Relaxed surfaces of PrHg6 (P4/mmm)

Miller indices refer to the conventional cell with roughly a = 5.0 Å, c = 7.3 Å. A slab's termination, or an adsorbate's site, needn't be the most stable one. Unless it was free, the lattice is the bulk crystal's, which may come from another functional.

A (001) slab (24 Hg and 4 Pr atoms), relaxed in r2SCAN:
28
Lattice="7.0752 0 0 0 7.0752 0 0 0 30.1695" pbc="T T F"
Hg 0 0 8.035
Hg 1.962 1.962 9.294
Hg 5.113 1.962 9.294
Hg 1.962 5.113 9.294
Hg 5.113 5.113 9.294
Pr 0 0 11.185
Hg 3.538 0 11.503
Hg 0 3.538 11.503
Pr 3.538 3.538 11.609
Hg 1.658 1.658 13.472
Hg 5.417 1.658 13.472
Hg 1.658 5.417 13.472
Hg 5.417 5.417 13.472
Hg 3.538 3.538 14.847
Hg 0 0 15.322
Hg 1.879 1.879 16.697
Hg 5.196 1.879 16.697
Hg 1.879 5.196 16.697
Hg 5.196 5.196 16.697
Pr 0 0 18.561
Hg 3.538 0 18.666
Hg 0 3.538 18.666
Pr 3.538 3.538 18.985
Hg 1.575 1.575 20.875
Hg 5.5 1.575 20.875
Hg 1.575 5.5 20.875
Hg 5.5 5.5 20.875
Hg 3.538 3.538 22.134

A (001) slab (12 Hg and 2 Pr atoms), relaxed in r2SCAN with the first 7 atoms held:
14
Lattice="5.0029 0 0 0 5.0029 0 0 0 28.5709" pbc="T T F"
Pr 0 0 11.432
Hg 2.501 2.501 11.432
Hg 2.501 0 13.486
Hg 0 2.501 13.486
Hg 0 0 15.085
Hg 2.501 0 16.683
Hg 0 2.501 16.683
Hg 0 0 7.548
Hg 2.501 0 9.282
Hg 0 2.501 9.282
Hg 2.501 2.501 18.579
Pr 0 0 18.718
Hg 2.501 0 20.88
Hg 0 2.501 20.88

A (100) slab (18 Hg and 3 Pr atoms), relaxed in r2SCAN with the first 7 atoms held:
21
Lattice="5.0029 0 0 0 7.3048 0 0 0 28.0673" pbc="T T F"
Pr 0 0 12.783
Hg 2.501 2.054 12.783
Hg 0 3.652 12.783
Hg 2.501 5.251 12.783
Hg 2.501 0 15.284
Hg 0 2.054 15.284
Hg 0 5.251 15.284
Hg 2.501 2.007 7.509
Hg 2.501 5.297 7.509
Hg 0 3.652 7.554
Pr 0 0 7.983
Hg 2.501 0 10.224
Hg 0 2.13 10.251
Hg 0 5.175 10.251
Hg 2.501 2.073 17.599
Hg 2.501 5.231 17.599
Hg 0 3.652 17.812
Pr 0 0 17.935
Hg 2.501 0 20.135
Hg 0 2.115 20.525
Hg 0 5.19 20.525

A (112) slab (30 Hg and 5 Pr atoms), relaxed in r2SCAN:
35
Lattice="7.0752 0 0 0 10.1695 0 0 0 26.0409" pbc="T T F"
Hg 1.927 7.336 7.36
Hg 5.148 7.336 7.36
Hg 3.538 9.797 7.769
Hg 1.536 2.026 8.021
Hg 5.539 2.026 8.021
Hg 3.538 4.765 8.153
Pr 0 4.911 8.217
Hg 0 7.791 9.837
Hg 1.763 10.141 10.297
Hg 5.313 10.141 10.297
Pr 3.538 2.704 10.633
Hg 1.779 5.495 10.724
Hg 5.296 5.495 10.724
Hg 0 2.932 10.929
Hg 1.785 7.841 12.57
Hg 5.291 7.841 12.57
Pr 0 0.325 13.02
Hg 3.538 0.325 13.02
Hg 3.538 5.409 13.02
Hg 1.785 2.978 13.471
Hg 5.291 2.978 13.471
Hg 0 7.887 15.111
Hg 1.779 5.323 15.317
Hg 5.296 5.323 15.317
Pr 3.538 8.115 15.408
Hg 1.763 0.678 15.744
Hg 5.313 0.678 15.744
Hg 0 3.028 16.204
Pr 0 5.908 17.823
Hg 3.538 6.054 17.888
Hg 1.536 8.793 18.02
Hg 5.539 8.793 18.02
Hg 3.538 1.021 18.272
Hg 1.927 3.483 18.681
Hg 5.148 3.483 18.681

A (102) slab (48 Hg and 8 Pr atoms), relaxed in r2SCAN with the first 22 atoms held:
56
Lattice="10.0058 0 0 0 12.3885 0 0 0 27.3596" pbc="T T F"
Hg 0 1.076 12.021
Hg 5.003 1.076 12.021
Pr 0 4.307 12.205
Pr 5.003 4.307 12.205
Hg 0 10.501 12.205
Hg 5.003 10.501 12.205
Hg 0 7.538 12.389
Hg 5.003 7.538 12.389
Hg 2.501 11.444 13.496
Hg 7.504 11.444 13.496
Hg 2.501 2.287 13.68
Hg 7.504 2.287 13.68
Hg 2.501 5.518 13.864
Hg 7.504 5.518 13.864
Hg 0 9.424 14.971
Hg 5.003 9.424 14.971
Pr 0 0.267 15.155
Pr 5.003 0.267 15.155
Hg 0 6.461 15.155
Hg 5.003 6.461 15.155
Hg 0 3.498 15.339
Hg 5.003 3.498 15.339
Hg 7.504 1.325 8.314
Hg 2.501 1.466 8.282
Hg 2.501 7.066 8.515
Hg 2.501 10.714 8.487
Hg 5.043 5.688 9.122
Hg 9.965 5.688 9.122
Hg 5.086 12.062 9.134
Hg 9.923 12.062 9.134
Hg 5.031 2.619 9.407
Hg 9.977 2.619 9.407
Pr 0.017 8.867 9.491
Pr 4.986 8.867 9.491
Hg 2.501 4.067 10.285
Hg 7.504 4.102 10.299
Hg 7.504 10.593 10.307
Hg 7.504 7.199 10.522
Hg 2.501 8.952 11.368
Hg 7.504 8.01 15.992
Hg 2.501 9.763 16.838
Hg 2.501 0.472 17.06
Hg 7.504 0.506 17.075
Hg 2.501 6.369 17.053
Pr 5.02 8.095 17.868
Pr 9.989 8.095 17.868
Hg 0.028 1.954 17.952
Hg 4.975 1.954 17.952
Hg 0.083 4.9 18.226
Hg 4.92 4.9 18.226
Hg 0.04 11.274 18.237
Hg 4.962 11.274 18.237
Hg 7.504 9.896 18.845
Hg 7.504 6.248 18.873
Hg 2.501 3.248 19.045
Hg 7.504 3.108 19.077
